Relaxed crystal structures

Gd2GeI2 (P-3m1), relaxed in r2SCAN+rVV10:
{"group": "P-3m1", "cell": {"a": 4.253, "c": 10.645}, "sites": [["Gd", "2d", "1/3", "2/3", 0.1484], ["Ge", "1a", 0, 0, 0], ["I", "2d", "1/3", "2/3", 0.6628]]}

Mn2OF2 (P-3m1), relaxed in r2SCAN+rVV10:
{"group": "P-3m1", "cell": {"a": 3.258, "c": 6.237}, "sites": [["Mn", "2d", "1/3", "2/3", 0.1929], ["O", "1a", 0, 0, 0], ["F", "2d", "1/3", "2/3", 0.6533]]}

PbGd2I2 (P-3m1), relaxed in r2SCAN+rVV10:
{"group": "P-3m1", "cell": {"a": 4.425, "c": 10.722}, "sites": [["Gd", "2d", "1/3", "2/3", 0.1612], ["Pb", "1a", 0, 0, 0], ["I", "2d", "1/3", "2/3", 0.6595]]}
